Relaxed crystal structures

Na3Bi (P63/mmc), relaxed in HSE06:
{"group": "P6_3/mmc", "cell": {"a": 5.429, "c": 9.649}, "sites": [["Na", "2b", 0, 0, 0.25], ["Na", "4f", "1/3", "2/3", 0.5832], ["Bi", "2c", "1/3", "2/3", 0.25]]}

Li2AgBi (F-43m), relaxed in HSE06:
{"group": "F-43m", "cell": {"a": 6.792}, "sites": [["Bi", "4a", 0, 0, 0], ["Li", "4b", 0.5, 0.5, 0.5], ["Ag", "4c", 0.25, 0.25, 0.25], ["Li", "4d", 0.75, 0.75, 0.75]]}

Na6BiAs (P-6m2), relaxed in HSE06:
{"group": "P-6m2", "cell": {"a": 5.249, "c": 9.325}, "sites": [["Na", "1a", 0, 0, 0], ["Na", "1b", 0, 0, 0.5], ["Bi", "1c", "1/3", "2/3", 0], ["As", "1f", "2/3", "1/3", 0.5], ["Na", "2h", "1/3", "2/3", 0.3398], ["Na", "2i", "2/3", "1/3", 0.1782]]}

K3Bi (P63/mmc), relaxed in HSE06:
{"group": "P6_3/mmc", "cell": {"a": 6.188, "c": 10.99}, "sites": [["K", "2b", 0, 0, 0.25], ["K", "4f", "1/3", "2/3", 0.5816], ["Bi", "2c", "1/3", "2/3", 0.25]]}

Li5MgSnBi (R3m), relaxed in PBE:
{"group": "R3m", "cell": {"a": 4.781, "c": 23.53}, "sites": [["Bi", "3a", 0, 0, 0], ["Sn", "3a", 0, 0, 0.5029], ["Mg", "3a", 0, 0, 0.129], ["Li", "3a", 0, 0, 0.254], ["Li", "3a", 0, 0, 0.3794], ["Li", "3a", 0, 0, 0.6243], ["Li", "3a", 0, 0, 0.7485], ["Li", "3a", 0, 0, 0.8732]]}

Li5MgSnBi (R3m), relaxed in HSE06:
{"group": "R3m", "cell": {"a": 4.75, "c": 23.353}, "sites": [["Bi", "3a", 0, 0, 0], ["Sn", "3a", 0, 0, 0.502], ["Mg", "3a", 0, 0, 0.1288], ["Li", "3a", 0, 0, 0.2537], ["Li", "3a", 0, 0, 0.3786], ["Li", "3a", 0, 0, 0.6239], ["Li", "3a", 0, 0, 0.7482], ["Li", "3a", 0, 0, 0.8732]]}

Li5MgPbBi (R3m), relaxed in HSE06:
{"group": "R3m", "cell": {"a": 4.782, "c": 23.505}, "sites": [["Bi", "3a", 0, 0, 0], ["Pb", "3a", 0, 0, 0.5028], ["Mg", "3a", 0, 0, 0.1283], ["Li", "3a", 0, 0, 0.2543], ["Li", "3a", 0, 0, 0.3785], ["Li", "3a", 0, 0, 0.6248], ["Li", "3a", 0, 0, 0.7478], ["Li", "3a", 0, 0, 0.8735]]}

Li5MgSnBi (Pmm2), relaxed in HSE06:
{"group": "Pmm2", "cell": {"a": 4.729, "b": 4.751, "c": 6.784}, "sites": [["Bi", "1a", 0, 0, 0], ["Sn", "1d", 0.5, 0.5, 0.5123], ["Li", "1a", 0, 0, 0.5295], ["Li", "1d", 0.5, 0.5, 0.985], ["Mg", "1b", 0, 0.5, 0.2712], ["Li", "1b", 0, 0.5, 0.7438], ["Li", "1c", 0.5, 0, 0.2675], ["Li", "1c", 0.5, 0, 0.746]]}

Li5CdSnBi (R3m), relaxed in PBE:
{"group": "R3m", "cell": {"a": 4.781, "c": 23.685}, "sites": [["Bi", "3a", 0, 0, 0], ["Sn", "3a", 0, 0, 0.5079], ["Cd", "3a", 0, 0, 0.1318], ["Li", "3a", 0, 0, 0.2554], ["Li", "3a", 0, 0, 0.3815], ["Li", "3a", 0, 0, 0.6287], ["Li", "3a", 0, 0, 0.7541], ["Li", "3a", 0, 0, 0.8756]]}

Li5CdGeBi (R3m), relaxed in PBE:
{"group": "R3m", "cell": {"a": 4.652, "c": 23.111}, "sites": [["Bi", "3a", 0, 0, 0], ["Ge", "3a", 0, 0, 0.5075], ["Cd", "3a", 0, 0, 0.1364], ["Li", "3a", 0, 0, 0.2595], ["Li", "3a", 0, 0, 0.3864], ["Li", "3a", 0, 0, 0.6236], ["Li", "3a", 0, 0, 0.7501], ["Li", "3a", 0, 0, 0.8718]]}

Li5CdGeBi (R3m), relaxed in HSE06:
{"group": "R3m", "cell": {"a": 4.618, "c": 22.939}, "sites": [["Bi", "3a", 0, 0, 0], ["Ge", "3a", 0, 0, 0.5063], ["Cd", "3a", 0, 0, 0.1363], ["Li", "3a", 0, 0, 0.2597], ["Li", "3a", 0, 0, 0.3854], ["Li", "3a", 0, 0, 0.623], ["Li", "3a", 0, 0, 0.7492], ["Li", "3a", 0, 0, 0.8719]]}
